Relaxed point defects in HgMgSe2 (I-42d)

Each is one defect in a periodic cell, named by the atoms that it adds and removes. Nearby atoms may have rearranged, and its site needn't be the most stable one. Unless it was free, the lattice is the bulk crystal's, which may come from another functional.

Mg in place of one Se atom (Hg12Mg13Se23, charge +4), relaxed in r2SCAN:
48
Lattice="3.0212 -9.0635 -6.0973 3.0212 9.0635 -6.0973 9.0635 -3.0212 6.0973" pbc="T T T"
Hg 5.923 -3.114 -9.193
Mg 9.449 -0.501 -8.653
Hg 5.663 3.365 -8.734
Se 4.426 -4.599 -7.554
Se 7.435 -1.515 -7.614
Se 4.475 1.388 -7.589
Mg 6.558 -5.389 -6.589
Hg 3.016 -2.855 -6.089
Mg 6.073 0.038 -6.117
Hg 8.995 2.907 -6.011
Mg 5.923 5.866 -5.98
Hg 8.907 -2.865 -5.82
Se 4.677 -1.484 -4.574
Se 13.43 -4.557 -4.53
Se 10.685 -1.451 -4.544
Se 7.468 1.426 -4.519
Se 4.534 4.414 -4.489
Se 7.404 -4.543 -4.423
Hg 3.04 0.193 -3.566
Mg 6.149 3.017 -3.103
Mg 5.931 -3.03 -2.991
Mg 12.027 -2.995 -3.048
Hg 9.183 0.065 -2.973
Hg 9.037 -6.036 -2.924
Hg 9.114 5.686 -2.904
Se 10.431 -10.455 -1.605
Se 7.56 -1.615 -1.617
Se 10.547 -4.4 -1.515
Se 1.567 -1.517 -1.499
Se 4.566 1.604 -1.535
Se 10.582 1.748 -1.506
Se 7.559 -7.644 -1.449
Se 4.527 -4.444 -1.402
Se 7.361 4.505 -1.415
Mg 3.292 -0.113 -0.351
Hg 11.577 5.746 -0.343
Hg 12.017 0.044 -0.073
Mg 9.005 -3.014 -0.047
Mg 8.964 3.056 -0.005
Mg 9.094 -9.016 0.079
Hg 6.526 -0.043 0.102
Se 4.383 -1.467 1.426
Se 10.327 -1.397 1.438
Se 10.535 -7.483 1.516
Se 7.618 -4.536 1.471
Se 7.661 1.61 1.651
Mg 9.053 -6.016 2.973
Mg 9.043 0.015 3.106

Mg in place of one Se atom (Hg12Mg13Se23, charge -2), relaxed in r2SCAN:
48
Lattice="3.0212 -9.0635 -6.0973 3.0212 9.0635 -6.0973 9.0635 -3.0212 6.0973" pbc="T T T"
Hg 5.745 -2.951 -9.242
Mg 8.828 -0.029 -9.15
Se 4.812 1.451 -7.84
Se 7.492 -1.522 -7.591
Se 4.459 -4.731 -7.522
Hg 3.311 2.869 -6.25
Mg 11.912 -0.002 -6.239
Hg 9.081 -2.993 -6.067
Mg 6.026 0.006 -6.149
Mg 5.969 6.052 -6.065
Mg 6.065 -6.02 -5.963
Hg 2.962 -2.948 -5.964
Hg 8.965 3.118 -6.018
Mg 3.051 -6.409 -5.794
Hg 4.056 -9.073 -5.297
Se 13.416 -4.392 -4.75
Se 7.492 -4.509 -4.479
Se 4.659 -1.479 -4.527
Se 10.681 -1.488 -4.537
Se 7.397 1.493 -4.532
Se 4.552 4.527 -4.531
Hg 4.585 -6.454 -3.432
Mg 12.111 2.844 -3.088
Mg 6.036 -3.003 -2.95
Mg 12.194 -2.988 -3.04
Hg 2.874 -0.098 -2.971
Hg 9.073 0.031 -3.025
Mg 5.934 2.993 -3.03
Hg 9.004 5.95 -3.026
Hg 9.095 -6.074 -2.942
Se 7.385 -7.619 -1.568
Se 1.424 -1.751 -1.574
Se 10.566 -10.483 -1.489
Se 10.621 -4.381 -1.512
Se 7.574 -1.59 -1.466
Se 10.614 1.544 -1.475
Se 7.488 4.344 -1.503
Se 4.517 -4.342 -1.43
Se 4.441 1.58 -1.444
Mg 9.088 -3.018 0.043
Mg 9.088 3.005 -0.003
Hg 6.011 -0.014 0.063
Se 10.469 -7.74 1.427
Se 10.549 -1.493 1.488
Se 7.661 1.512 1.543
Se 7.712 -4.581 1.558
Se 4.383 -1.49 1.595
Mg 9.033 -0.08 3.004

Mg in place of one Se atom (Hg12Mg13Se23, charge +3, atomic moments summing to 0.5 μB), relaxed in r2SCAN:
48
Lattice="3.0212 -9.0635 -6.0973 3.0212 9.0635 -6.0973 9.0635 -3.0212 6.0973" pbc="T T T"
Hg 5.89 -2.99 -9.28
Hg 5.629 3.34 -8.793
Mg 9.406 -0.472 -8.672
Se 4.426 -4.568 -7.669
Se 7.452 -1.537 -7.587
Se 4.475 1.373 -7.591
Mg 6.449 -5.442 -6.549
Mg 6.086 0.039 -6.117
Mg 6.041 5.858 -6.058
Hg 3.087 -8.839 -6.022
Mg 12.091 0.028 -6.039
Hg 8.988 2.908 -5.974
Hg 8.984 -2.956 -5.872
Se 13.503 -4.411 -4.652
Se 4.692 -1.516 -4.625
Se 10.672 -1.465 -4.537
Se 7.441 1.433 -4.483
Se 4.578 4.488 -4.503
Se 7.428 -4.577 -4.446
Hg 2.911 -0.082 -3.43
Mg 12.046 -3.03 -3.067
Mg 6.045 2.982 -3.064
Hg 9.093 -6.112 -2.976
Mg 5.962 -3.035 -3.03
Hg 9.136 0.01 -2.941
Hg 9.214 5.778 -2.794
Se 1.614 -1.684 -1.582
Se 7.513 -1.619 -1.57
Se 10.509 -10.441 -1.537
Se 7.547 -7.639 -1.455
Se 4.568 -4.524 -1.486
Se 10.524 -4.409 -1.539
Se 4.432 1.538 -1.501
Se 10.596 1.665 -1.498
Se 7.398 4.466 -1.463
Mg 2.865 0.045 -0.146
Hg 12.086 -5.903 -0.042
Mg 8.998 -3.017 -0.041
Hg 6.321 0.039 0.027
Hg 12.063 0.018 0.019
Mg 9.06 3.102 -0.038
Se 4.321 -1.387 1.387
Se 10.501 -7.478 1.48
Se 7.594 -4.522 1.493
Se 10.38 -1.476 1.466
Se 7.698 1.599 1.544
Mg 9.008 -6.036 2.986
Mg 9.019 -0.008 3.04

Mg in place of one Se atom (Hg12Mg13Se23, charge -1, atomic moments summing to 0.5 μB), relaxed in r2SCAN:
48
Lattice="3.0212 -9.0635 -6.0973 3.0212 9.0635 -6.0973 9.0635 -3.0212 6.0973" pbc="T T T"
Hg 5.912 -3 -9.244
Mg 8.807 -0.066 -9.212
Se 4.808 1.473 -7.853
Se 7.489 -1.514 -7.577
Se 4.412 -4.767 -7.496
Hg 3.263 2.831 -6.254
Hg 9.137 -2.976 -6.066
Mg 5.985 0.015 -6.149
Mg 5.973 6.012 -6.06
Mg 6.164 -5.911 -6.02
Hg 8.99 3.085 -5.973
Mg 3.011 -6.382 -5.824
Hg 3.925 -9.098 -5.253
Se 13.432 -4.508 -4.635
Se 10.711 -1.476 -4.554
Se 7.522 -4.446 -4.472
Se 4.633 -1.475 -4.522
Se 7.402 1.471 -4.533
Se 4.582 4.463 -4.523
Hg 4.537 -6.133 -3.559
Mg 12.138 2.85 -3.052
Hg 9.002 5.906 -3.059
Hg 9.086 -6.085 -2.968
Mg 12.191 -2.99 -3.025
Hg 9.092 0.027 -3.035
Mg 5.97 2.955 -2.991
Mg 6.05 -2.952 -2.947
Hg 2.866 -0.095 -2.949
Se 7.302 -7.614 -1.648
Se 10.551 -10.501 -1.48
Se 10.591 -4.385 -1.529
Se 1.426 -1.735 -1.514
Se 7.593 -1.572 -1.461
Se 10.626 1.532 -1.472
Se 7.516 4.344 -1.483
Se 4.577 -4.342 -1.407
Se 4.449 1.564 -1.422
Mg 8.846 -9.042 -0.204
Mg 9.085 -3.022 0.043
Mg 9.1 2.969 0.011
Hg 11.986 -5.929 0.138
Hg 6.021 -0.043 0.072
Se 10.428 -7.723 1.385
Se 10.545 -1.508 1.499
Se 7.645 1.496 1.549
Se 7.73 -4.59 1.576
Se 4.382 -1.526 1.59
Mg 9.013 -0.101 3

Hg in place of one Se atom (Hg13Mg12Se23, charge -2), relaxed in r2SCAN:
48
Lattice="3.0212 -9.0635 -6.0973 3.0212 9.0635 -6.0973 9.0635 -3.0212 6.0973" pbc="T T T"
Hg 6.629 0.678 -9.682
Hg 5.898 -2.844 -9.3
Mg 9.08 -0.233 -8.89
Se 4.438 -4.478 -7.76
Se 4.571 1.368 -7.641
Se 7.547 -1.646 -7.438
Mg 5.891 -5.953 -6.228
Mg 5.975 -0.078 -6.087
Mg 12.02 0.002 -6.115
Hg 3.052 2.864 -6.088
Mg 5.921 6.032 -6.078
Hg 8.924 3.076 -6.042
Hg 9.193 -3.175 -5.929
Se 13.474 -4.339 -4.706
Se 7.446 -4.61 -4.564
Se 4.596 -1.621 -4.568
Se 10.659 -1.498 -4.497
Se 7.395 1.439 -4.542
Se 4.542 4.516 -4.526
Hg 4.213 -5.546 -4.079
Mg 12.052 2.928 -3.058
Mg 5.998 3.004 -3.06
Hg 9.042 -6.107 -3.021
Mg 6.005 -3.102 -2.985
Mg 12.073 -3.072 -2.986
Hg 2.985 -0.228 -2.967
Hg 9.036 -0.004 -2.967
Se 7.555 4.369 -1.555
Se 10.458 -10.48 -1.524
Se 7.443 -7.634 -1.486
Se 10.485 -4.44 -1.494
Se 1.378 -1.711 -1.501
Se 7.507 -1.63 -1.477
Se 4.483 1.606 -1.546
Se 10.563 1.556 -1.451
Se 4.48 -4.372 -1.392
Hg 1.069 1.022 -0.411
Hg 5.999 0.048 0.001
Mg 9.097 3.055 0.031
Hg 11.88 -6.164 0.064
Mg 9.01 -3.035 0.075
Se 4.328 -1.466 1.511
Se 7.648 1.51 1.515
Se 10.39 -7.698 1.59
Se 7.6 -4.564 1.575
Se 10.462 -1.575 1.61
Hg 5.996 -2.964 3.048
Mg 8.988 -0.047 3.092

Hg in place of one Se atom (Hg13Mg12Se23, charge -1, atomic moments summing to 0.6 μB), relaxed in r2SCAN:
48
Lattice="3.0212 -9.0635 -6.0973 3.0212 9.0635 -6.0973 9.0635 -3.0212 6.0973" pbc="T T T"
Hg 6.611 0.545 -9.522
Hg 5.905 -2.895 -9.323
Mg 9.136 -0.326 -8.872
Se 4.44 -4.499 -7.754
Se 4.538 1.375 -7.627
Se 7.532 -1.677 -7.42
Hg 3.981 -7.97 -6.358
Mg 5.948 -5.94 -6.276
Mg 5.971 -0.06 -6.089
Hg 3.026 2.911 -6.088
Hg 8.942 3.044 -6.07
Mg 5.962 6.015 -6.146
Mg 12.059 -0.013 -6.05
Hg 9.127 -3.208 -5.907
Se 13.495 -4.335 -4.694
Se 4.594 -1.609 -4.578
Se 7.396 1.46 -4.553
Se 4.577 4.53 -4.568
Se 7.358 -4.659 -4.52
Se 10.643 -1.528 -4.502
Hg 4.023 -5.708 -4.095
Mg 6.002 3.02 -3.062
Hg 9.015 -6.143 -3.003
Mg 12.063 -3.076 -2.984
Mg 6.026 -3.039 -2.985
Hg 2.99 -0.173 -3.038
Hg 9.061 0.029 -3.001
Mg 12.093 3.021 -2.994
Hg 9.064 6.052 -3.02
Se 4.48 1.603 -1.558
Se 10.508 -10.463 -1.506
Se 7.47 -7.697 -1.464
Se 4.475 -4.466 -1.55
Se 10.459 -4.444 -1.517
Se 7.521 -1.594 -1.488
Se 10.578 1.597 -1.47
Se 7.542 4.388 -1.531
Se 1.412 -1.553 -1.431
Hg 11.901 -6.102 0.011
Hg 5.996 0.05 0.008
Mg 9.104 3.073 0.027
Mg 9.007 -3.021 0.054
Se 7.611 -4.578 1.548
Se 4.378 -1.528 1.495
Se 7.632 1.54 1.5
Se 10.445 -7.63 1.614
Se 10.445 -1.549 1.586
Mg 8.972 -0.014 3.049
